Relaxed structures from a DFT study of N on O's site in amorphous In-Ga-Zn oxide (In:Ga:Zn = 4:1:1)

They can include metastable forms and reference structures, such as a clean host or a free molecule. Learned potentials proposed many of the starting structures, and made any amorphous part.

A periodic cell (Ga12In48NO101Zn12, charge -1), relaxed in HSE06:
174
Lattice="13.1759 0 0 0 13.1759 0 0 0 13.1759" pbc="T T T"
In 7.984 10.35 0.02
O 1.537 6.616 0.126
In 10.788 12.521 0.084
O 4.028 11.366 0.288
O 2.556 1.503 0.395
O 11.777 4.286 0.415
O 0.919 9.265 0.442
O 6.282 8.854 0.501
In 7.54 7.156 0.579
O 11.896 1.052 0.674
O 9.096 5.795 0.66
O 5.083 0.758 0.757
O 11.863 10.88 0.831
O 1.311 12.347 0.797
O 8.965 8.813 0.963
O 6.577 11.475 1.105
O 7.974 1.267 1.182
O 12.075 7.156 1.151
In 10.966 8.964 1.154
O 0.969 3.314 1.331
O 9.256 11.876 1.306
Ga 0.451 10.856 1.374
O 4.326 3.38 1.54
O 3.322 9.232 1.55
In 3.258 12.899 1.539
O 3.775 6.359 1.65
In 6.065 2.217 1.935
In 2.128 7.668 1.887
In 5.154 10.066 1.895
Ga 2.584 2.72 1.982
Zn 7.435 12.758 2.198
In 12.311 3.339 2.315
Zn 9.096 2.133 2.513
In 8.896 5.197 2.64
O 7.204 6.488 2.654
O 7.513 3.436 2.835
O 10.259 3.583 2.819
Ga 12.32 6.425 2.844
O 2.984 1.214 3.109
In 4.339 5.055 3.062
O 0.888 10.675 3.15
O 10.951 9.635 3.229
In 9.841 11.425 3.23
O 4.088 11.666 3.167
O 0.826 7.147 3.303
O 10.49 6.586 3.395
O 2.56 3.916 3.519
O 6.325 0.759 3.558
O 9.515 0.624 3.666
O 5.692 8.971 3.725
O 12.476 1.856 3.765
N 12.654 4.838 3.808
O 7.897 11.561 3.916
Ga 6.989 7.62 4.039
Zn 2.598 10.785 4.169
O 11.473 12.073 4.331
Ga 11.218 0.707 4.425
O 8.293 8.848 4.486
O 5.278 4.114 4.6
Zn 10.821 4.66 4.633
In 1.439 5.502 4.555
In 10.204 8.2 4.634
In 12.628 10.338 4.567
In 4.659 13.04 4.696
O 3.648 6.271 4.785
In 2.565 2.293 4.912
In 7.204 3.528 4.905
O 8.868 4.88 4.913
Zn 4.243 8.177 4.994
O 2.554 9.057 4.988
In 7.899 0.21 5.101
O 12.186 8.371 5.325
In 6.873 10.266 5.277
In 12.849 2.747 5.697
O 6.711 6.894 5.747
O 1.056 1.115 5.785
O 4.227 1.568 5.864
O 3.141 11.859 5.864
O 11.118 1.627 6.034
O 1.464 3.809 5.958
O 6.217 12.252 5.96
O 7.822 1.998 6.088
O 5.216 9.441 6.329
O 11.765 4.496 6.45
In 4.845 5.232 6.379
O 1.079 6.493 6.431
O 0.347 10.71 6.422
O 9.202 12.629 6.532
O 9.98 7.187 6.563
In 1.484 8.623 6.635
In 8.344 5.746 6.779
In 12.193 6.847 6.756
O 6.731 4.374 6.935
In 1.553 12.741 6.981
O 10.358 9.975 7.204
O 7.85 9.655 7.276
Zn 3.93 10.592 7.278
Zn 1.748 4.831 7.597
O 4.614 6.839 7.63
In 6.254 8.107 7.601
Ga 4.076 2.002 7.674
Ga 9.021 11.264 7.734
In 10.437 0.766 7.75
O 3.795 3.856 7.765
Ga 9.336 8.509 7.759
Zn 12.161 10.111 7.763
Zn 6.08 12.734 7.86
In 7.529 2.763 8.03
O 9.274 4.323 8.094
Ga 11.118 4.437 8.164
O 0.003 8.417 8.153
O 5.797 1.469 8.349
O 2.759 9.166 8.269
O 2.817 0.873 8.359
O 12.438 0.852 8.504
O 7.992 7.087 8.452
O 11.828 6.064 8.629
O 4.638 11.7 8.739
O 1.238 11.825 8.79
O 7.596 11.873 8.935
O 10.304 12.111 8.924
O 9.006 1.557 9.075
O 1.322 3.679 9.164
O 2.104 6.17 9.17
In 3.731 7.521 9.405
O 11.385 3.286 9.534
O 5.566 8.773 9.519
O 9.872 8.435 9.556
In 1.268 9.873 9.655
Zn 6.083 10.722 9.651
In 0.071 2.265 9.844
In 0.197 6.743 9.769
O 12.336 10.474 9.858
In 12.472 12.531 9.928
In 3.125 4.315 9.988
In 2.899 12.69 9.994
O 7.324 3.536 10.064
Ga 8.776 7.064 10.211
Zn 5.83 1.472 10.307
In 9.415 3.548 10.258
In 8.973 12.861 10.396
O 4.519 5.814 10.5
O 4.655 3.039 10.733
O 0.918 0.4 10.894
O 9.634 5.602 10.911
O 0.885 8.293 10.948
In 10.725 9.718 10.899
O 2.502 10.866 10.988
O 4.423 0.374 11.207
O 10.973 0.052 11.325
In 6.106 4.595 11.33
O 7.306 0.535 11.481
O 7.825 7.81 11.564
In 5.859 8.495 11.623
O 6.415 10.664 11.568
O 12.721 6.034 11.674
O 3.783 8.156 11.74
O 9.409 11.064 11.762
O 13.135 2.728 11.868
O 9.459 2.606 12.113
O 2.731 4.348 12.147
O 11.411 8.367 12.277
In 5.595 12.376 12.526
Ga 7.849 1.924 12.636
In 4.203 2.307 12.626
Ga 0.133 7.758 12.608
Zn 11.299 2.554 12.691
In 10.814 5.947 12.699
O 5.916 6.121 12.72
In 3.716 6.192 12.717
In 2.821 9.829 12.714
O 6.386 3.024 12.846
In 0.695 4.55 12.797
In 0.651 0.951 12.933
